Relaxed structures: Sn3Pb on amorphous SiO2

The learned potential PET-MAD made the oxide and the electrode by melting and quenching. DFT then relaxed the atoms toward forces of 0.1 eV/Å.

A periodic stack of oxide and electrode (O68Pb11Si34Sn33), relaxed in r2SCAN:
146
Lattice="10.5 0 0 0 10.5 0 0 0 27.2679" pbc="T T T"
O 6.337 7.446 0.135
O 4.706 5.344 0.42
Si 2.956 8.48 0.498
Si 4.585 3.779 0.805
O 6.107 3.224 0.896
O 8.776 3.94 0.881
Si 10.166 4.795 1.008
Si 5.308 6.68 1.109
O 6.661 9.917 1.15
O 0.982 3.904 1.331
O 4.082 7.702 1.359
O 2.228 9.519 1.482
Si 7.544 3.203 1.661
O 7.963 1.657 1.837
O 1.86 1.578 2.01
O 3.609 3.631 2.098
O 9.926 5.83 2.227
Si 7.42 0.218 2.332
Si 2.053 3.155 2.283
O 6.14 6.26 2.434
Si 1.981 0.097 2.643
O 8.657 9.792 2.768
O 7.244 3.92 3.09
O 0.655 10.171 3.432
O 6.409 0.474 3.565
Si 6.792 5.381 3.633
O 3.177 0.161 3.734
O 1.744 3.517 3.824
Si 9.717 6.288 3.761
Si 9.803 9.419 3.836
O 10.046 7.847 3.862
O 8.162 6.049 4.202
O 4.202 7.524 4.331
O 0.311 5.556 4.707
O 9.974 1.912 4.848
O 5.609 5.247 4.757
Si 1.528 4.554 5.042
Si 6.165 0.397 5.162
Si 4.326 6.133 5.222
Si 3.295 0.432 5.328
O 2.945 5.301 5.34
O 9.327 9.886 5.315
O 4.76 1.147 5.536
O 5.944 9.311 5.532
Si 4.578 8.436 5.67
Si 9.076 0.901 5.83
O 7.462 1.086 5.898
O 2.015 1.233 5.887
Si 0.628 2.066 6.051
O 3.39 9.471 6.056
O 1.059 3.609 6.29
O 4.666 7.05 6.581
O 10.066 1.314 7.104
Pb 0.755 8.379 8.456
Sn 7.973 7.598 8.558
Sn 6.387 10.121 9.06
Pb 5.704 2.701 9.253
Pb 5.321 6.261 9.503
Sn 8.106 4.654 9.928
Sn 3.706 9.008 9.861
Sn 2.072 5.973 9.995
Pb 0.516 3.272 10.092
Sn 2.916 1.322 10.176
Sn 0.104 0.095 10.477
Sn 9.896 6.984 10.884
Sn 7.875 1.271 11.098
Pb 7.028 8.348 11.546
Sn 4.879 2.425 12.254
Pb 6.042 5.31 12.579
Sn 9.212 3.971 12.711
Sn 3.955 9.055 12.823
Sn 2.943 6.272 12.886
Sn 0.548 8.98 12.981
Pb 2.003 3.254 13.141
Sn 6.23 0.275 13.775
Sn 0.38 6.003 14.408
Sn 2.296 0.388 14.483
Sn 8.631 9.418 14.546
Sn 9.827 1.685 14.563
Sn 7.902 6.528 14.698
Sn 6.893 3.109 14.874
Sn 4.074 4.399 15.71
Sn 5.138 7.224 16.078
Pb 4.801 0.313 16.623
Sn 2.362 8.417 16.675
Sn 1.464 5.271 17.254
Sn 8.446 0.079 17.391
Sn 9.849 3.198 17.351
Pb 9.926 7.801 17.448
Pb 1.076 0.663 17.496
Sn 7.834 5.496 17.55
Sn 6.745 2.503 17.886
Sn 3.311 2.726 18.103
Sn 6.701 8.436 18.331
Sn 5.002 5.236 18.606
Sn 3.844 8.05 19.149
Pb 5.184 0.502 19.778
O 10.048 7.76 20.16
O 0.356 2.33 20.774
O 10.353 5.112 20.96
O 1.112 10.111 21.087
Si 0.071 8.848 21.316
Si 9.861 6.597 21.369
Si 10.255 3.616 21.611
Si 1.015 1.15 21.72
O 8.71 3.29 21.873
O 9.203 9.522 21.862
O 8.36 6.505 21.994
O 2.359 1.888 22.299
O 0.343 7.55 22.334
O 6.151 3.113 22.512
O 3.191 7.202 22.66
O 5.999 7.651 22.746
O 7.821 0.937 22.804
Si 7.655 2.525 22.809
O 10.499 0.963 22.987
O 0.595 3.683 23.009
O 3.013 4.575 23.046
Si 9.147 0.071 23.082
Si 7.304 6.781 23.205
Si 2.132 3.216 23.265
Si 4.54 7.737 23.457
O 6.665 5.43 23.79
Si 2.959 6.016 23.812
Si 6.264 3.902 23.974
O 4.32 9.234 24.012
O 7.65 3.092 24.363
O 8.074 7.504 24.419
O 9.149 9.886 24.519
O 4.311 6.557 24.613
O 2.483 2.723 24.76
O 4.997 3.609 24.893
O 1.727 6.004 24.865
O 4.437 1.02 25.255
Si 9.038 8.47 25.279
Si 4.593 9.933 25.444
Si 3.929 2.525 25.457
O 10.484 7.816 25.471
O 6.109 9.601 25.885
Si 0.923 6.681 26.116
O 3.583 9.351 26.554
O 8.43 8.786 26.742
O 0.007 5.59 26.9
O 3.773 2.89 27.004
Si 6.878 8.945 27.146
O 1.931 7.385 27.165

A periodic stack of oxide and electrode (O68Pb11Si34Sn33), relaxed in r2SCAN:
146
Lattice="10.5 0 0 0 10.5 0 0 0 28.1423" pbc="T T T"
O 4.637 1.848 0.112
O 7.564 8.672 0.835
Si 8.951 7.835 0.908
O 2.595 0.577 1.134
Si 6.084 9.241 1.069
O 9.948 8.926 1.521
Si 5.213 1.692 1.612
O 5.981 0.269 1.698
O 9.194 6.493 1.812
O 5.844 3.134 2.137
O 5.497 8.131 2.064
O 0.394 0.621 2.269
O 3.544 4.735 2.426
O 1.347 6.359 2.373
Si 1.964 0.973 2.61
O 3.926 1.968 2.684
Si 9.922 9.962 2.74
Si 10.32 5.953 2.87
Si 4.466 3.529 3
O 10.286 4.342 3.052
O 8.464 0.063 3.215
Si 2.71 5.949 3.171
O 1.551 2.416 3.319
O 3.739 7.14 3.522
Si 5.248 7.72 3.581
O 2.539 10.381 3.692
Si 0.22 3.088 3.996
O 0.014 9.23 4.054
O 9.345 2.263 4.259
O 9.956 6.575 4.316
O 6.274 6.656 4.305
O 4.684 3.828 4.547
O 5.46 9.069 4.462
Si 8.374 0.995 4.57
O 2.167 5.489 4.598
O 6.823 1.408 4.941
Si 2.811 10.384 5.296
O 3.94 1.085 5.422
O 0.773 3.492 5.482
Si 10.406 9.647 5.614
O 9.11 0.14 5.77
Si 5.493 1.309 5.941
Si 1.645 4.779 5.931
Si 6.612 6.486 5.916
Si 9.82 6.714 5.916
O 1.315 10.41 5.989
O 3.546 9.125 6.074
Si 5.184 9.074 6.077
Si 4.65 4.069 6.156
O 8.219 6.367 6.224
O 10.13 8.246 6.396
O 5.728 5.239 6.467
O 3.096 4.374 6.645
O 0.509 5.781 6.604
O 5.95 7.786 6.678
O 5.329 2.705 6.758
O 5.78 10.425 6.763
Sn 9.143 2.847 8.868
Sn 2.718 1.725 9.357
Pb 6.724 1.229 9.891
Sn 4.829 3.709 9.991
Sn 3.325 6.222 10.002
Pb 1.065 4.217 10.264
Sn 7.527 4.956 10.271
Sn 1.669 8.632 10.254
Sn 8.373 9.229 10.34
Pb 5.906 7.577 10.407
Sn 0.129 0.744 10.477
Sn 9.911 6.787 10.63
Sn 4.276 10.136 10.666
Sn 8.778 2.726 11.968
Pb 3.405 2.287 12.498
Sn 6.145 3.844 13.017
Pb 3.533 5.932 13.104
Sn 8.461 8.27 13.265
Pb 6.598 0.819 13.442
Pb 2.364 9.448 13.351
Pb 0.685 3.512 13.477
Sn 0.674 7.004 13.71
Pb 5.292 8.516 13.829
Sn 10.136 0.165 14.029
Sn 7.063 6.058 14.644
Sn 2.469 1.134 15.778
Sn 10.011 5.343 15.881
Sn 8.967 2.333 15.965
Sn 3.388 4.176 16.072
Sn 5.586 2.141 16.269
Sn 7.706 10.031 16.814
Sn 0.168 9.344 16.866
Sn 4.373 9.571 17.02
Sn 2.015 6.982 17.112
Sn 5.222 6.469 17.243
Sn 8.15 7.033 17.551
Sn 0.933 3.042 17.69
Sn 7.549 3.868 18.13
Pb 1.929 0.302 18.773
Sn 4.501 3.58 18.806
Sn 0.108 5.681 18.92
Sn 9.068 1.325 19.037
Sn 6.096 0.656 19.07
O 8.918 9 20.718
Pb 3.886 1.374 20.839
O 1.284 8.257 21.287
O 6.842 7.489 21.528
Si 10.333 8.916 21.615
O 4.09 8.03 21.758
O 0.192 10.476 21.849
O 2.487 6.038 21.986
Si 8.025 8.499 22.029
Si 2.524 7.649 22.15
O 5.053 5.601 22.237
Si 5.423 7.196 22.288
O 0.798 2.367 22.71
O 9.476 8.103 22.789
O 3.066 3.727 22.929
Si 3.598 5.247 22.881
Si 0.305 0.89 23.147
O 7.281 9.467 23.134
Si 1.627 3.413 23.631
O 2.296 7.985 23.733
O 5.677 7.603 23.841
O 0.774 4.763 23.963
O 9.47 0.846 24.128
O 1.223 0.157 24.313
O 3.633 5.86 24.394
Si 6.565 8.812 24.463
O 1.93 2.71 25.043
Si 2.831 7.133 25.029
Si 10.421 0.201 25.335
O 9.675 6.452 25.266
O 5.556 9.778 25.294
Si 0.44 5.445 25.42
O 7.682 8.195 25.46
O 1.64 6.442 25.885
O 10.034 9.23 25.853
Si 9.173 7.837 25.979
O 3.658 8.098 26.02
Si 1.069 2.702 26.414
O 0.107 1.367 26.462
O 0.306 4.158 26.455
Si 4.446 9.447 26.456
O 3.378 0.151 26.728
O 9.248 7.428 27.533
O 2.172 2.48 27.565
O 5.25 9.204 27.836
Si 3.159 1.244 27.921
